Relaxed structures from a DFT study of these cases, among others:
- the reaction Y(OCH3)2* + F* + CH3OH(g) → Y(OCH3)3* + HF(g) at a top Y atom (originally bonded to 8 F) on YF3(010)
- the reaction Y(OCH3)3* → Y vacancy + Y(OCH3)3(g) at a top Y atom (originally bonded to 8 F) on YF3(010)
- the reaction Y* + 3 F* → Y vacancy + YF3(g) at a top Y atom (originally bonded to 8 F) on YF3(010)
- the reaction Y* + 3 F* + 3 CH3OH(g) → Y vacancy + Y(OCH3)3(g) + 3 HF(g) at a top Y atom (originally bonded to 8 F) on YF3(010)
- the etch reaction YF3(s) + 3 CH3OH(g) → Y(OCH3)3(g) + 3 HF(g) of bulk YF3 (Pnma)
- the reaction Y(OCH3)2* + F* + Si(CH3)3(OCH3)(g) → Y(OCH3)3* + SiF(CH3)3(g) at a top Y atom (originally bonded to 8 F) on YF3(010)
- the reaction Y* + 3 F* + 3 Si(CH3)3(OCH3)(g) → Y vacancy + Y(OCH3)3(g) + 3 SiF(CH3)3(g) at a top Y atom (originally bonded to 8 F) on YF3(010)
- a top Y atom (originally bonded to 8 F) carrying 2 OCH3 (the surface has 2 F fewer) on YF3(010)

They can include metastable forms and reference structures, such as a clean host or a free molecule. Learned potentials proposed many of the starting structures, and made any amorphous part.

A slab (C2F106H6O2Y36), relaxed in r2SCAN+rVV10 with the first 36 atoms held:
152
Lattice="13.0249 0 0 4.3416 12.7437 0 0 0 30" pbc="T T F"
F 1.567 1.014 6
F 5.909 1.014 6
F 10.25 1.014 6
F 4.946 4.2 6
F 9.287 4.2 6
F 13.629 4.2 6
F 5.909 7.386 6
F 10.25 7.386 6
F 14.592 7.386 6
F 4.946 10.572 6
F 9.287 10.572 6
F 13.629 10.572 6
F 3.89 0.137 7.216
F 8.231 0.137 7.216
F 12.573 0.137 7.216
F 2.623 3.323 7.216
F 6.965 3.323 7.216
F 11.306 3.323 7.216
F 3.889 6.509 7.216
F 8.231 6.509 7.216
F 12.573 6.509 7.216
F 6.965 9.695 7.216
F 11.306 9.695 7.216
F 15.648 9.695 7.216
Y 4.694 2.387 7.258
Y 9.035 2.386 7.258
Y 13.377 2.387 7.258
Y 6.161 5.572 7.258
Y 10.502 5.572 7.258
Y 14.844 5.572 7.258
Y 4.694 8.758 7.258
Y 9.035 8.758 7.258
Y 13.377 8.758 7.258
Y 6.161 11.944 7.258
Y 10.502 11.944 7.258
Y 14.844 11.944 7.258
F 1.62 1.057 8.572
F 5.96 1.057 8.572
F 10.302 1.057 8.572
F 4.893 4.243 8.572
F 9.236 4.243 8.573
F 13.577 4.243 8.572
F 5.961 7.429 8.572
F 10.301 7.429 8.574
F 14.645 7.429 8.572
F 4.893 10.615 8.571
F 9.235 10.616 8.573
F 13.577 10.614 8.572
F 3.819 2.142 9.392
F 8.16 2.142 9.39
F 12.504 2.141 9.391
F 2.693 5.327 9.39
F 7.035 5.326 9.39
F 11.376 5.33 9.389
F 3.821 8.513 9.391
F 8.161 8.516 9.389
F 12.502 8.512 9.392
F 7.034 11.7 9.393
F 11.376 11.699 9.391
F 15.718 11.699 9.391
Y 2.46 0.833 10.685
Y 6.805 0.833 10.686
Y 11.143 0.832 10.686
F 1.795 3.048 10.686
F 6.132 3.044 10.687
F 10.478 3.044 10.685
Y 4.05 4.018 10.684
Y 8.394 4.015 10.69
Y 12.731 4.02 10.684
F 4.717 6.233 10.686
F 9.057 6.233 10.69
F 13.406 6.232 10.685
Y 2.463 7.203 10.683
Y 6.806 7.204 10.682
Y 11.143 7.203 10.691
F 6.135 9.419 10.685
F 10.479 9.42 10.69
F 14.82 9.417 10.686
Y 4.052 10.39 10.684
Y 8.394 10.392 10.688
Y 12.734 10.389 10.683
F 4.719 12.604 10.687
F 9.06 12.605 10.686
F 13.403 12.601 10.684
F 3.819 2.141 11.982
F 8.162 2.135 11.975
F 12.505 2.141 11.979
F 2.692 5.326 11.98
F 7.023 5.323 11.973
F 11.375 5.327 11.972
F 3.822 8.513 11.981
F 8.16 8.516 11.972
F 12.512 8.512 11.978
F 7.032 11.703 11.983
F 11.378 11.7 11.981
F 15.719 11.696 11.979
F 1.621 1.063 12.804
F 5.957 1.053 12.801
F 10.307 1.051 12.802
F 4.885 4.244 12.804
F 9.229 4.237 12.803
F 13.574 4.242 12.802
F 5.962 7.431 12.799
F 10.31 7.438 12.808
F 14.651 7.425 12.802
F 4.894 10.614 12.801
F 9.232 10.623 12.806
F 13.579 10.617 12.799
F 12.575 0.135 14.15
Y 4.692 2.383 14.11
Y 9.043 2.389 14.126
Y 13.366 2.387 14.111
F 6.959 3.314 14.142
F 11.291 3.315 14.142
Y 6.161 5.572 14.102
Y 10.492 5.571 14.13
Y 14.844 5.569 14.11
F 8.235 6.509 14.111
Y 4.699 8.76 14.112
Y 9.031 8.753 14.114
Y 13.387 8.76 14.104
Y 6.156 11.948 14.113
Y 10.507 11.943 14.112
Y 14.846 11.943 14.112
F 3.886 0.136 14.168
F 8.233 0.131 14.164
F 2.623 3.327 14.165
F 3.894 6.506 14.161
F 12.575 6.515 14.16
F 6.96 9.705 14.164
F 11.321 9.7 14.152
F 15.65 9.687 14.154
F 1.557 1.019 15.376
F 5.91 1.018 15.377
F 10.259 0.996 15.381
F 4.957 4.194 15.379
F 13.618 4.204 15.373
F 5.922 7.383 15.371
F 14.594 7.381 15.379
F 4.938 10.574 15.375
F 9.315 10.564 15.391
F 13.637 10.565 15.379
O 9.307 4.189 15.487
O 10.18 7.381 15.496
H 12.054 7.447 16.416
H 7.468 4.087 16.468
C 8.445 4.59 16.532
H 8.282 5.676 16.518
C 11.016 7.79 16.56
H 11.021 8.881 16.667
H 8.871 4.335 17.508
H 10.674 7.364 17.509

A slab (C2F106H6O2Y36), relaxed in r2SCAN+rVV10 with the first 36 atoms held:
152
Lattice="13.0249 0 0 4.3416 12.7437 0 0 0 30" pbc="T T F"
F 1.567 1.014 6
F 5.909 1.014 6
F 10.25 1.014 6
F 4.946 4.2 6
F 9.287 4.2 6
F 13.629 4.2 6
F 5.909 7.386 6
F 10.25 7.386 6
F 14.592 7.386 6
F 4.946 10.572 6
F 9.287 10.572 6
F 13.629 10.572 6
F 3.89 0.137 7.216
F 8.231 0.137 7.216
F 12.573 0.137 7.216
F 2.623 3.323 7.216
F 6.965 3.323 7.216
F 11.306 3.323 7.216
F 3.889 6.509 7.216
F 8.231 6.509 7.216
F 12.573 6.509 7.216
F 6.965 9.695 7.216
F 11.306 9.695 7.216
F 15.648 9.695 7.216
Y 4.694 2.387 7.258
Y 9.035 2.386 7.258
Y 13.377 2.387 7.258
Y 6.161 5.572 7.258
Y 10.502 5.572 7.258
Y 14.844 5.572 7.258
Y 4.694 8.758 7.258
Y 9.035 8.758 7.258
Y 13.377 8.758 7.258
Y 6.161 11.944 7.258
Y 10.502 11.944 7.258
Y 14.844 11.944 7.258
F 1.619 1.058 8.572
F 5.96 1.057 8.571
F 10.302 1.057 8.572
F 4.893 4.243 8.572
F 9.237 4.243 8.573
F 13.577 4.243 8.572
F 5.961 7.429 8.571
F 10.301 7.428 8.574
F 14.645 7.429 8.572
F 4.893 10.615 8.571
F 9.235 10.616 8.572
F 13.578 10.614 8.572
F 3.821 2.143 9.392
F 8.159 2.143 9.387
F 12.502 2.142 9.392
F 2.692 5.328 9.391
F 7.035 5.326 9.389
F 11.377 5.328 9.39
F 3.821 8.514 9.391
F 8.161 8.514 9.388
F 12.503 8.512 9.391
F 7.033 11.699 9.391
F 11.376 11.698 9.389
F 15.719 11.699 9.392
Y 2.463 0.833 10.685
Y 6.803 0.83 10.681
Y 11.146 0.831 10.687
F 1.795 3.047 10.688
F 6.134 3.045 10.689
F 10.476 3.044 10.691
Y 4.052 4.021 10.686
Y 8.394 4.017 10.687
Y 12.732 4.019 10.687
F 4.717 6.235 10.683
F 9.058 6.23 10.689
F 13.403 6.232 10.689
Y 2.463 7.205 10.684
Y 6.805 7.204 10.683
Y 11.144 7.201 10.691
F 6.134 9.419 10.685
F 10.479 9.418 10.688
F 14.821 9.418 10.686
Y 4.052 10.39 10.685
Y 8.393 10.39 10.686
Y 12.735 10.388 10.684
F 4.72 12.605 10.687
F 9.058 12.605 10.684
F 13.405 12.6 10.683
F 3.822 2.145 11.982
F 8.166 2.131 11.965
F 12.508 2.14 11.978
F 2.692 5.331 11.979
F 7.027 5.323 11.972
F 11.368 5.319 11.975
F 3.822 8.513 11.981
F 8.161 8.514 11.97
F 12.513 8.512 11.977
F 7.033 11.701 11.98
F 11.377 11.697 11.975
F 15.721 11.697 11.982
F 10.308 1.049 12.805
F 1.625 1.058 12.803
F 5.96 1.05 12.795
F 9.214 4.235 12.821
F 13.581 4.244 12.803
F 4.881 4.258 12.804
F 5.962 7.426 12.798
F 10.313 7.434 12.803
F 14.652 7.43 12.804
F 4.893 10.614 12.802
F 9.229 10.622 12.803
F 13.583 10.616 12.8
Y 4.703 2.391 14.108
Y 9.019 2.374 14.107
Y 13.382 2.389 14.109
F 6.939 3.305 14.109
Y 6.179 5.567 14.11
Y 10.487 5.571 14.129
Y 14.848 5.573 14.112
F 8.241 6.524 14.108
Y 4.701 8.756 14.112
Y 9.034 8.751 14.112
Y 13.385 8.759 14.106
F 11.32 9.704 14.14
Y 6.16 11.945 14.113
Y 10.502 11.941 14.106
Y 14.847 11.942 14.115
F 3.891 0.137 14.166
F 8.235 0.118 14.157
F 12.573 0.138 14.158
F 2.629 3.328 14.165
F 11.325 3.308 14.157
F 3.89 6.515 14.168
F 12.578 6.508 14.157
F 6.962 9.704 14.161
F 15.651 9.69 14.157
F 1.562 1.014 15.378
F 5.921 1.015 15.369
F 10.241 1.012 15.389
F 4.968 4.201 15.379
F 13.632 4.204 15.384
F 5.926 7.381 15.369
F 14.588 7.382 15.384
F 4.942 10.572 15.375
F 9.317 10.564 15.39
F 13.636 10.565 15.382
O 9.253 4.175 15.452
O 10.198 7.389 15.491
H 12.065 7.379 16.425
C 11.054 7.803 16.535
H 10.956 4.731 16.551
H 11.137 8.896 16.575
C 9.984 4.2 16.659
H 10.241 3.195 17.009
H 9.427 4.723 17.442
H 10.676 7.469 17.507

A slab (C2F106H6O2Y36), relaxed in r2SCAN+rVV10 with the first 36 atoms held:
152
Lattice="13.0249 0 0 4.3416 12.7437 0 0 0 30" pbc="T T F"
F 1.567 1.014 6
F 5.909 1.014 6
F 10.25 1.014 6
F 4.946 4.2 6
F 9.287 4.2 6
F 13.629 4.2 6
F 5.909 7.386 6
F 10.25 7.386 6
F 14.592 7.386 6
F 4.946 10.572 6
F 9.287 10.572 6
F 13.629 10.572 6
F 3.89 0.137 7.216
F 8.231 0.137 7.216
F 12.573 0.137 7.216
F 2.623 3.323 7.216
F 6.965 3.323 7.216
F 11.306 3.323 7.216
F 3.889 6.509 7.216
F 8.231 6.509 7.216
F 12.573 6.509 7.216
F 6.965 9.695 7.216
F 11.306 9.695 7.216
F 15.648 9.695 7.216
Y 4.694 2.387 7.258
Y 9.035 2.386 7.258
Y 13.377 2.387 7.258
Y 6.161 5.572 7.258
Y 10.502 5.572 7.258
Y 14.844 5.572 7.258
Y 4.694 8.758 7.258
Y 9.035 8.758 7.258
Y 13.377 8.758 7.258
Y 6.161 11.944 7.258
Y 10.502 11.944 7.258
Y 14.844 11.944 7.258
F 1.618 1.058 8.571
F 5.957 1.057 8.571
F 10.308 1.06 8.574
F 4.895 4.243 8.571
F 9.233 4.243 8.569
F 13.577 4.242 8.573
F 5.961 7.427 8.572
F 10.3 7.426 8.574
F 14.647 7.431 8.57
F 4.889 10.619 8.571
F 9.231 10.616 8.571
F 13.58 10.613 8.571
F 3.811 2.147 9.387
F 8.158 2.135 9.384
F 12.515 2.143 9.415
F 2.694 5.327 9.387
F 7.037 5.323 9.393
F 11.377 5.328 9.395
F 3.823 8.517 9.39
F 8.158 8.512 9.386
F 12.503 8.51 9.389
F 7.023 11.699 9.392
F 11.381 11.697 9.381
F 15.716 11.707 9.397
Y 2.457 0.835 10.686
Y 6.8 0.822 10.679
Y 11.141 0.843 10.698
F 6.136 3.041 10.687
F 10.475 3.042 10.659
F 1.787 3.05 10.705
Y 4.055 4.02 10.683
Y 8.398 4.003 10.681
Y 12.738 4.031 10.695
F 4.722 6.233 10.68
F 9.063 6.223 10.692
F 13.405 6.236 10.685
Y 2.467 7.21 10.677
Y 6.81 7.197 10.684
Y 11.142 7.202 10.693
F 6.133 9.418 10.689
F 10.474 9.414 10.681
F 14.827 9.423 10.683
Y 4.049 10.397 10.686
Y 8.386 10.389 10.683
Y 12.734 10.385 10.681
F 4.706 12.623 10.696
F 9.052 12.6 10.671
F 13.406 12.601 10.693
F 3.827 2.137 11.966
F 8.163 2.116 11.968
F 12.45 2.2 12.041
F 2.69 5.335 11.965
F 7.057 5.305 11.984
F 11.378 5.326 11.992
F 3.827 8.517 11.98
F 8.164 8.511 11.964
F 12.51 8.51 11.971
F 7.025 11.709 11.979
F 11.364 11.678 11.96
F 15.714 11.711 11.986
F 5.941 1.028 12.778
F 1.591 1.064 12.797
F 10.31 1.077 12.834
F 9.303 4.166 12.784
F 4.881 4.271 12.793
F 13.562 4.272 12.836
F 5.966 7.413 12.791
F 10.32 7.44 12.807
F 14.647 7.435 12.792
F 4.881 10.63 12.801
F 9.217 10.621 12.797
F 13.58 10.603 12.795
F 8.202 0.109 14.096
Y 4.703 2.383 14.091
Y 8.987 2.364 14.12
Y 13.393 2.424 14.143
F 2.655 3.311 14.097
F 6.903 3.259 14.063
Y 6.198 5.557 14.112
Y 10.454 5.578 14.14
Y 14.895 5.589 14.1
F 8.246 6.545 14.066
Y 13.372 8.748 14.103
Y 4.716 8.762 14.107
Y 9.026 8.754 14.11
F 6.953 9.709 14.143
F 11.304 9.692 14.141
Y 10.491 11.933 14.098
Y 14.836 11.93 14.113
Y 6.145 11.962 14.112
F 3.878 0.136 14.161
F 12.552 0.16 14.199
F 3.918 6.524 14.162
F 12.552 6.509 14.191
F 15.658 9.693 14.159
O 11.291 3.345 14.636
F 8.965 4.285 15.291
F 10.114 0.919 15.422
F 1.571 1.031 15.386
F 5.919 1.006 15.36
F 4.974 4.197 15.369
F 13.828 4.239 15.424
F 5.952 7.384 15.358
F 14.601 7.392 15.369
F 4.95 10.576 15.377
F 9.303 10.562 15.388
F 13.615 10.553 15.372
O 10.17 7.377 15.503
C 11.388 3.322 16.069
H 12.192 2.652 16.418
H 10.475 2.964 16.539
H 11.633 4.313 16.473
H 12.028 7.365 16.453
C 11.018 7.79 16.556
H 11.103 8.882 16.595
H 10.627 7.455 17.523

A slab (C2F106H6O2Y36), relaxed in r2SCAN+rVV10 with the first 36 atoms held:
152
Lattice="13.0249 0 0 4.3416 12.7437 0 0 0 30" pbc="T T F"
F 1.567 1.014 6
F 5.909 1.014 6
F 10.25 1.014 6
F 4.946 4.2 6
F 9.287 4.2 6
F 13.629 4.2 6
F 5.909 7.386 6
F 10.25 7.386 6
F 14.592 7.386 6
F 4.946 10.572 6
F 9.287 10.572 6
F 13.629 10.572 6
F 3.89 0.137 7.216
F 8.231 0.137 7.216
F 12.573 0.137 7.216
F 2.623 3.323 7.216
F 6.965 3.323 7.216
F 11.306 3.323 7.216
F 3.889 6.509 7.216
F 8.231 6.509 7.216
F 12.573 6.509 7.216
F 6.965 9.695 7.216
F 11.306 9.695 7.216
F 15.648 9.695 7.216
Y 4.694 2.387 7.258
Y 9.035 2.386 7.258
Y 13.377 2.387 7.258
Y 6.161 5.572 7.258
Y 10.502 5.572 7.258
Y 14.844 5.572 7.258
Y 4.694 8.758 7.258
Y 9.035 8.758 7.258
Y 13.377 8.758 7.258
Y 6.161 11.944 7.258
Y 10.502 11.944 7.258
Y 14.844 11.944 7.258
F 1.616 1.055 8.571
F 5.964 1.058 8.571
F 10.308 1.06 8.571
F 4.896 4.243 8.571
F 9.237 4.243 8.572
F 13.572 4.246 8.573
F 5.958 7.429 8.571
F 10.302 7.429 8.574
F 14.647 7.43 8.568
F 4.89 10.614 8.573
F 9.236 10.615 8.569
F 13.578 10.613 8.573
F 3.813 2.139 9.381
F 8.171 2.142 9.391
F 12.507 2.148 9.396
F 2.695 5.322 9.385
F 7.044 5.332 9.387
F 11.365 5.331 9.41
F 3.816 8.511 9.395
F 8.161 8.513 9.387
F 12.504 8.514 9.397
F 7.033 11.698 9.387
F 11.379 11.699 9.39
F 15.715 11.699 9.391
Y 2.46 0.827 10.682
Y 6.81 0.833 10.685
Y 11.149 0.839 10.684
F 1.792 3.046 10.694
F 6.138 3.04 10.672
F 10.491 3.064 10.693
Y 4.052 4.007 10.68
Y 8.398 4.019 10.689
Y 12.737 4.03 10.695
F 4.716 6.228 10.686
F 9.067 6.236 10.707
F 13.404 6.232 10.658
Y 2.457 7.191 10.679
Y 6.799 7.206 10.682
Y 11.14 7.215 10.696
F 6.127 9.415 10.678
F 10.479 9.422 10.683
F 14.814 9.412 10.694
Y 4.042 10.385 10.687
Y 8.394 10.393 10.678
Y 12.737 10.392 10.689
F 4.716 12.601 10.685
F 9.063 12.6 10.677
F 13.405 12.608 10.686
F 3.832 2.117 11.96
F 8.166 2.149 11.978
F 12.513 2.153 11.981
F 2.69 5.308 11.971
F 7.02 5.319 11.962
F 11.426 5.382 12.028
F 3.789 8.494 11.99
F 8.166 8.52 11.963
F 12.503 8.517 11.996
F 7.033 11.691 11.975
F 11.379 11.698 11.977
F 15.712 11.707 11.972
F 1.619 1.046 12.794
F 5.973 1.045 12.8
F 10.317 1.076 12.799
F 4.905 4.209 12.782
F 9.261 4.248 12.798
F 13.567 4.269 12.832
F 14.571 7.358 12.783
F 5.963 7.453 12.79
F 10.326 7.464 12.84
F 4.891 10.597 12.792
F 9.245 10.619 12.792
F 13.559 10.631 12.806
F 3.887 0.131 14.147
F 12.578 0.133 14.146
Y 4.699 2.364 14.099
Y 9.056 2.41 14.128
Y 13.383 2.377 14.109
F 2.648 3.3 14.097
F 6.97 3.314 14.15
Y 6.146 5.567 14.084
Y 10.49 5.6 14.145
Y 14.885 5.556 14.122
F 3.946 6.441 14.073
F 8.19 6.506 14.078
Y 4.658 8.743 14.116
Y 8.992 8.774 14.098
Y 13.423 8.767 14.124
F 15.65 9.752 14.084
Y 6.154 11.933 14.107
Y 10.519 11.932 14.114
Y 14.841 11.961 14.105
F 8.245 0.141 14.165
F 11.317 3.346 14.175
F 6.941 9.697 14.154
F 11.333 9.697 14.207
O 12.595 6.544 14.635
F 14.912 7.499 15.284
F 1.57 1.001 15.37
F 5.911 1 15.376
F 10.268 1.02 15.38
F 13.754 4.11 15.419
F 4.942 4.18 15.365
F 5.883 7.375 15.371
F 10.029 7.408 15.437
F 4.926 10.56 15.368
F 9.269 10.583 15.362
F 13.671 10.568 15.397
O 9.306 4.221 15.49
C 12.493 6.512 16.07
H 7.437 4.192 16.419
H 11.711 5.811 16.409
C 8.441 4.629 16.532
H 13.416 6.18 16.541
H 12.216 7.492 16.475
H 8.346 5.721 16.567
H 8.821 4.299 17.505

A slab (C3F105H9O3Y36), relaxed in r2SCAN+rVV10 with the first 36 atoms held:
156
Lattice="13.0249 0 0 4.3416 12.7437 0 0 0 30" pbc="T T F"
F 1.567 1.014 6
F 5.909 1.014 6
F 10.25 1.014 6
F 4.946 4.2 6
F 9.287 4.2 6
F 13.629 4.2 6
F 5.909 7.386 6
F 10.25 7.386 6
F 14.592 7.386 6
F 4.946 10.572 6
F 9.287 10.572 6
F 13.629 10.572 6
F 3.89 0.137 7.216
F 8.231 0.137 7.216
F 12.573 0.137 7.216
F 2.623 3.323 7.216
F 6.965 3.323 7.216
F 11.306 3.323 7.216
F 3.889 6.509 7.216
F 8.231 6.509 7.216
F 12.573 6.509 7.216
F 6.965 9.695 7.216
F 11.306 9.695 7.216
F 15.648 9.695 7.216
Y 4.694 2.387 7.258
Y 9.035 2.386 7.258
Y 13.377 2.387 7.258
Y 6.161 5.572 7.258
Y 10.502 5.572 7.258
Y 14.844 5.572 7.258
Y 4.694 8.758 7.258
Y 9.035 8.758 7.258
Y 13.377 8.758 7.258
Y 6.161 11.944 7.258
Y 10.502 11.944 7.258
Y 14.844 11.944 7.258
F 1.617 1.057 8.571
F 5.957 1.057 8.571
F 10.306 1.06 8.575
F 4.895 4.244 8.57
F 9.234 4.242 8.571
F 13.578 4.242 8.573
F 5.961 7.426 8.572
F 10.299 7.426 8.575
F 14.647 7.432 8.569
F 4.888 10.619 8.57
F 9.232 10.616 8.571
F 13.58 10.613 8.571
F 3.81 2.146 9.384
F 8.158 2.137 9.387
F 12.514 2.143 9.414
F 2.694 5.329 9.386
F 7.038 5.321 9.394
F 11.378 5.328 9.394
F 3.823 8.518 9.389
F 8.157 8.512 9.385
F 12.503 8.51 9.389
F 7.023 11.697 9.391
F 11.381 11.698 9.382
F 15.715 11.708 9.397
Y 2.458 0.833 10.683
Y 6.801 0.823 10.681
Y 11.141 0.844 10.701
F 1.787 3.05 10.706
F 6.133 3.041 10.686
F 10.475 3.043 10.663
Y 4.053 4.019 10.679
Y 8.401 4.003 10.688
Y 12.737 4.032 10.695
F 4.724 6.232 10.68
F 9.063 6.222 10.697
F 13.405 6.237 10.685
Y 2.467 7.211 10.675
Y 6.812 7.196 10.682
Y 11.141 7.201 10.696
F 6.132 9.417 10.687
F 10.474 9.414 10.681
F 14.825 9.424 10.682
Y 4.048 10.398 10.683
Y 8.387 10.389 10.682
Y 12.733 10.386 10.68
F 4.707 12.622 10.695
F 9.053 12.599 10.671
F 13.405 12.603 10.695
F 3.828 2.133 11.961
F 8.156 2.121 11.972
F 12.455 2.199 12.038
F 2.69 5.336 11.962
F 7.056 5.303 11.987
F 11.376 5.323 11.988
F 3.825 8.519 11.978
F 8.166 8.51 11.961
F 12.508 8.512 11.972
F 7.026 11.706 11.977
F 11.364 11.678 11.962
F 15.715 11.711 11.985
F 5.941 1.026 12.781
F 1.594 1.059 12.793
F 10.31 1.076 12.838
F 9.306 4.159 12.805
F 4.878 4.267 12.788
F 13.559 4.28 12.836
F 5.964 7.417 12.787
F 10.324 7.438 12.814
F 14.647 7.438 12.789
F 4.881 10.631 12.799
F 9.219 10.619 12.797
F 13.579 10.605 12.795
F 8.196 0.107 14.102
Y 4.694 2.379 14.085
Y 8.982 2.363 14.141
Y 13.404 2.425 14.138
F 2.649 3.307 14.08
F 6.887 3.258 14.082
Y 6.181 5.563 14.103
Y 14.896 5.593 14.096
F 8.231 6.558 14.059
Y 13.375 8.75 14.102
Y 4.714 8.766 14.104
Y 9.026 8.752 14.106
F 6.952 9.707 14.14
Y 10.488 11.932 14.1
Y 14.837 11.931 14.112
Y 6.146 11.96 14.11
F 3.88 0.132 14.158
F 12.558 0.156 14.199
Y 10.46 5.569 14.153
F 3.921 6.526 14.151
F 12.555 6.52 14.203
F 11.302 9.686 14.151
F 15.66 9.697 14.156
O 11.316 3.325 14.642
F 10.109 0.902 15.434
F 1.585 1.029 15.383
F 5.912 1.008 15.365
F 4.94 4.199 15.361
F 13.846 4.248 15.425
O 9.006 4.281 15.397
F 5.942 7.386 15.363
F 14.614 7.399 15.366
F 4.952 10.575 15.378
F 9.299 10.562 15.389
F 13.619 10.551 15.373
O 10.141 7.368 15.521
C 11.448 3.264 16.069
H 12.273 2.597 16.38
H 8.005 5.768 16.443
H 10.556 2.868 16.548
H 7.234 4.15 16.48
H 11.686 4.245 16.498
C 8.197 4.685 16.474
H 12.008 7.389 16.455
C 10.987 7.784 16.574
H 11.044 8.877 16.632
H 8.674 4.482 17.442
H 10.615 7.422 17.539

A slab (C3F105H9O3Y36), relaxed in r2SCAN+rVV10 with the first 36 atoms held:
156
Lattice="13.0249 0 0 4.3416 12.7437 0 0 0 30" pbc="T T F"
F 1.567 1.014 6
F 5.909 1.014 6
F 10.25 1.014 6
F 4.946 4.2 6
F 9.287 4.2 6
F 13.629 4.2 6
F 5.909 7.386 6
F 10.25 7.386 6
F 14.592 7.386 6
F 4.946 10.572 6
F 9.287 10.572 6
F 13.629 10.572 6
F 3.89 0.137 7.216
F 8.231 0.137 7.216
F 12.573 0.137 7.216
F 2.623 3.323 7.216
F 6.965 3.323 7.216
F 11.306 3.323 7.216
F 3.889 6.509 7.216
F 8.231 6.509 7.216
F 12.573 6.509 7.216
F 6.965 9.695 7.216
F 11.306 9.695 7.216
F 15.648 9.695 7.216
Y 4.694 2.387 7.258
Y 9.035 2.386 7.258
Y 13.377 2.387 7.258
Y 6.161 5.572 7.258
Y 10.502 5.572 7.258
Y 14.844 5.572 7.258
Y 4.694 8.758 7.258
Y 9.035 8.758 7.258
Y 13.377 8.758 7.258
Y 6.161 11.944 7.258
Y 10.502 11.944 7.258
Y 14.844 11.944 7.258
F 1.615 1.055 8.571
F 5.965 1.059 8.57
F 10.309 1.06 8.57
F 4.898 4.243 8.571
F 9.239 4.243 8.574
F 13.571 4.247 8.574
F 5.957 7.428 8.571
F 10.301 7.427 8.577
F 14.647 7.43 8.568
F 4.89 10.614 8.573
F 9.237 10.615 8.57
F 13.579 10.612 8.573
F 3.812 2.138 9.379
F 8.173 2.144 9.392
F 12.507 2.15 9.397
F 2.695 5.321 9.383
F 7.048 5.333 9.386
F 11.364 5.332 9.415
F 3.817 8.51 9.394
F 8.158 8.513 9.383
F 12.503 8.512 9.4
F 7.033 11.697 9.385
F 11.38 11.698 9.388
F 15.716 11.699 9.39
Y 2.459 0.826 10.681
Y 6.812 0.834 10.682
Y 11.15 0.839 10.682
F 1.792 3.045 10.695
F 6.139 3.039 10.672
F 10.492 3.066 10.698
Y 4.051 4.005 10.678
Y 8.402 4.021 10.694
Y 12.735 4.033 10.7
F 4.715 6.226 10.686
F 9.069 6.238 10.716
F 13.405 6.232 10.659
Y 2.458 7.19 10.678
Y 6.798 7.205 10.68
Y 11.139 7.213 10.705
F 6.128 9.415 10.679
F 10.479 9.419 10.689
F 14.816 9.412 10.694
Y 4.042 10.384 10.687
Y 8.394 10.394 10.675
Y 12.737 10.391 10.688
F 4.716 12.601 10.683
F 9.064 12.599 10.675
F 13.406 12.608 10.684
F 3.834 2.112 11.957
F 8.17 2.149 11.976
F 12.513 2.153 11.983
F 2.689 5.306 11.969
F 7.015 5.318 11.957
F 11.428 5.388 12.039
F 3.792 8.491 11.988
F 8.174 8.513 11.952
F 12.502 8.516 11.999
F 7.031 11.689 11.973
F 11.381 11.7 11.973
F 15.715 11.71 11.97
F 1.62 1.043 12.794
F 5.976 1.044 12.798
F 10.322 1.077 12.798
F 4.9 4.204 12.778
F 9.262 4.253 12.812
F 13.57 4.265 12.834
F 14.574 7.359 12.779
F 5.967 7.458 12.791
F 4.89 10.595 12.792
F 9.243 10.626 12.788
F 13.565 10.632 12.802
F 10.339 7.461 12.879
F 12.579 0.131 14.147
Y 4.7 2.359 14.097
Y 9.059 2.405 14.12
Y 13.385 2.374 14.108
F 2.653 3.296 14.09
F 6.971 3.315 14.139
Y 6.139 5.561 14.076
Y 14.888 5.554 14.119
F 3.951 6.435 14.066
F 8.175 6.489 14.079
Y 4.652 8.74 14.116
Y 8.98 8.774 14.088
Y 13.427 8.768 14.122
F 15.652 9.757 14.071
Y 6.151 11.931 14.105
Y 10.522 11.929 14.11
Y 14.843 11.96 14.104
F 3.887 0.128 14.151
F 8.248 0.137 14.163
F 11.32 3.351 14.191
Y 10.488 5.606 14.186
F 6.932 9.7 14.158
F 11.359 9.739 14.193
O 12.639 6.521 14.642
F 14.943 7.515 15.273
F 1.57 0.997 15.371
F 5.917 1 15.378
F 10.268 1.017 15.381
F 13.77 4.093 15.423
F 4.945 4.173 15.366
F 5.882 7.373 15.376
F 4.919 10.557 15.37
F 9.277 10.574 15.369
F 13.688 10.563 15.405
O 9.302 4.193 15.514
O 10.043 7.44 15.515
C 12.57 6.482 16.074
H 7.816 5.389 16.364
H 11.797 5.779 16.428
C 8.351 4.437 16.523
H 13.502 6.144 16.526
H 12.314 7.463 16.494
H 7.6 3.639 16.581
C 9.618 7.605 16.85
H 8.52 7.656 16.93
H 10.026 8.528 17.279
H 8.829 4.513 17.506
H 9.939 6.768 17.481
